Relaxed structures from a DFT study of the Al adatom on Lu-terminated C15 Al2Lu(100)

They can include metastable forms and reference structures, such as a clean host or a free molecule. Learned potentials proposed many of the starting structures, and made any amorphous part.

The clean face (10 Al and 6 Lu atoms), relaxed in r2SCAN with the first 7 atoms held:
16
Lattice="5.4473 0 0 0 5.4473 0 0 0 25" pbc="T T F"
Lu 0 2.724 6.5
Al 2.724 1.362 7.463
Al 2.724 4.085 7.463
Lu 0 0 8.426
Al 1.362 2.724 9.389
Al 4.085 2.724 9.389
Lu 2.724 0 10.352
Al 0 1.359 11.316
Al 0 4.089 11.316
Lu 2.724 2.724 12.265
Al 1.368 0 13.269
Al 4.08 0 13.269
Lu 0 2.724 14.157
Al 2.724 1.404 15.235
Al 2.724 4.043 15.235
Lu 0 0 16.012

A slab (40 Al and 24 Lu atoms), relaxed in r2SCAN with the first 28 atoms held:
64
Lattice="10.8946 0 0 0 10.8946 0 0 0 25" pbc="T T F"
Lu 0 2.724 6.5
Lu 5.447 2.724 6.5
Lu 0 8.171 6.5
Lu 5.447 8.171 6.5
Al 2.724 1.362 7.463
Al 8.171 1.362 7.463
Al 2.724 4.085 7.463
Al 8.171 4.085 7.463
Al 2.724 6.809 7.463
Al 8.171 6.809 7.463
Al 2.724 9.533 7.463
Al 8.171 9.533 7.463
Lu 0 0 8.426
Lu 5.447 0 8.426
Lu 0 5.447 8.426
Lu 5.447 5.447 8.426
Al 1.362 2.724 9.389
Al 4.085 2.724 9.389
Al 6.809 2.724 9.389
Al 9.533 2.724 9.389
Al 1.362 8.171 9.389
Al 4.085 8.171 9.389
Al 6.809 8.171 9.389
Al 9.533 8.171 9.389
Lu 2.724 0 10.352
Lu 8.171 0 10.352
Lu 2.724 5.447 10.352
Lu 8.171 5.447 10.352
Al 0 1.359 11.314
Al 5.447 1.359 11.314
Al 0 4.089 11.314
Al 5.447 4.089 11.314
Al 0 6.806 11.314
Al 5.447 6.806 11.314
Al 0 9.536 11.314
Al 5.447 9.536 11.314
Lu 2.724 2.724 12.26
Lu 8.171 2.724 12.26
Lu 2.724 8.171 12.26
Lu 8.171 8.171 12.26
Al 1.366 0 13.265
Al 4.081 0 13.265
Al 6.814 0 13.265
Al 9.528 0 13.265
Al 1.366 5.447 13.265
Al 4.081 5.447 13.265
Al 6.814 5.447 13.265
Al 9.528 5.447 13.265
Lu 0 2.724 14.155
Lu 5.447 2.724 14.155
Lu 0 8.171 14.155
Lu 5.447 8.171 14.155
Al 2.724 1.402 15.23
Al 8.171 1.402 15.23
Al 2.724 4.045 15.23
Al 8.171 4.045 15.23
Al 2.724 6.85 15.23
Al 8.171 6.85 15.23
Al 2.724 9.492 15.23
Al 8.171 9.492 15.23
Lu 0 0 16.008
Lu 5.447 0 16.008
Lu 0 5.447 16.008
Lu 5.447 5.447 16.008

A slab (41 Al and 24 Lu atoms), relaxed in r2SCAN with the first 28 atoms held:
65
Lattice="10.8946 0 0 0 10.8946 0 0 0 25" pbc="T T F"
Lu 0 2.724 6.5
Lu 5.447 2.724 6.5
Lu 0 8.171 6.5
Lu 5.447 8.171 6.5
Al 2.724 1.362 7.463
Al 8.171 1.362 7.463
Al 2.724 4.085 7.463
Al 8.171 4.085 7.463
Al 2.724 6.809 7.463
Al 8.171 6.809 7.463
Al 2.724 9.533 7.463
Al 8.171 9.533 7.463
Lu 0 0 8.426
Lu 5.447 0 8.426
Lu 0 5.447 8.426
Lu 5.447 5.447 8.426
Al 1.362 2.724 9.389
Al 4.085 2.724 9.389
Al 6.809 2.724 9.389
Al 9.533 2.724 9.389
Al 1.362 8.171 9.389
Al 4.085 8.171 9.389
Al 6.809 8.171 9.389
Al 9.533 8.171 9.389
Lu 2.724 0 10.352
Lu 8.171 0 10.352
Lu 2.724 5.447 10.352
Lu 8.171 5.447 10.352
Al 5.445 1.359 11.317
Al 10.893 1.357 11.313
Al 5.445 4.088 11.317
Al 10.893 4.09 11.313
Al -0.001 6.808 11.316
Al 5.448 6.808 11.312
Al -0.001 9.534 11.316
Al 5.447 9.534 11.312
Lu 2.712 2.724 12.282
Lu 8.178 2.724 12.261
Lu 2.725 8.171 12.251
Lu 8.176 8.171 12.266
Al 1.374 5.453 13.261
Al 4.084 5.463 13.262
Al 6.809 5.456 13.265
Al 9.523 5.455 13.269
Al 1.374 10.888 13.261
Al 4.084 10.879 13.262
Al 6.809 10.885 13.265
Al 9.523 10.886 13.269
Lu 5.446 2.724 14.146
Lu 10.843 2.724 14.146
Lu 5.44 8.171 14.148
Lu 10.889 8.171 14.149
Al 8.125 1.396 15.205
Al 8.126 4.051 15.205
Al 8.173 6.848 15.241
Al 2.722 6.856 15.212
Al 2.721 9.485 15.212
Al 8.173 9.493 15.241
Al 2.762 1.375 15.253
Al 2.762 4.072 15.254
Lu 0.037 0.006 16.043
Lu 0.038 5.441 16.044
Lu 5.452 5.463 16.01
Lu 5.451 10.879 16.01
Al 1.046 2.723 16.846

A slab (41 Al and 24 Lu atoms), relaxed in r2SCAN with the first 28 atoms held:
65
Lattice="10.8946 0 0 0 10.8946 0 0 0 25" pbc="T T F"
Lu 0 2.724 6.5
Lu 5.447 2.724 6.5
Lu 0 8.171 6.5
Lu 5.447 8.171 6.5
Al 2.724 1.362 7.463
Al 8.171 1.362 7.463
Al 2.724 4.085 7.463
Al 8.171 4.085 7.463
Al 2.724 6.809 7.463
Al 8.171 6.809 7.463
Al 2.724 9.533 7.463
Al 8.171 9.533 7.463
Lu 0 0 8.426
Lu 5.447 0 8.426
Lu 0 5.447 8.426
Lu 5.447 5.447 8.426
Al 1.362 2.724 9.389
Al 4.085 2.724 9.389
Al 6.809 2.724 9.389
Al 9.533 2.724 9.389
Al 1.362 8.171 9.389
Al 4.085 8.171 9.389
Al 6.809 8.171 9.389
Al 9.533 8.171 9.389
Lu 2.724 0 10.352
Lu 8.171 0 10.352
Lu 2.724 5.447 10.352
Lu 8.171 5.447 10.352
Al 5.453 1.36 11.308
Al 10.889 1.36 11.308
Al 0.007 4.091 11.325
Al 5.44 4.091 11.325
Al 0.007 6.803 11.325
Al 5.44 6.803 11.325
Al 5.453 9.535 11.308
Al 10.889 9.535 11.308
Lu 2.724 2.729 12.271
Lu 8.171 2.726 12.264
Lu 2.724 8.166 12.271
Lu 8.171 8.169 12.264
Al 1.371 0 13.242
Al 4.077 0 13.242
Al 6.814 0 13.263
Al 9.528 0 13.263
Al 1.359 5.447 13.291
Al 4.089 5.447 13.291
Al 6.813 5.447 13.286
Al 9.529 5.447 13.286
Lu 0 2.717 14.143
Lu 5.447 2.718 14.143
Lu 0 8.177 14.143
Lu 5.447 8.177 14.143
Al 2.724 1.371 15.191
Al 8.171 1.404 15.233
Al 2.724 3.984 15.226
Al 8.171 4.045 15.238
Al 8.171 6.849 15.238
Al 2.723 6.911 15.226
Al 2.724 9.524 15.192
Al 8.171 9.49 15.233
Lu 0.006 0 16.001
Lu 5.441 0 16.001
Lu 0.059 5.447 16.103
Lu 5.388 5.448 16.103
Al 2.724 5.448 17.468
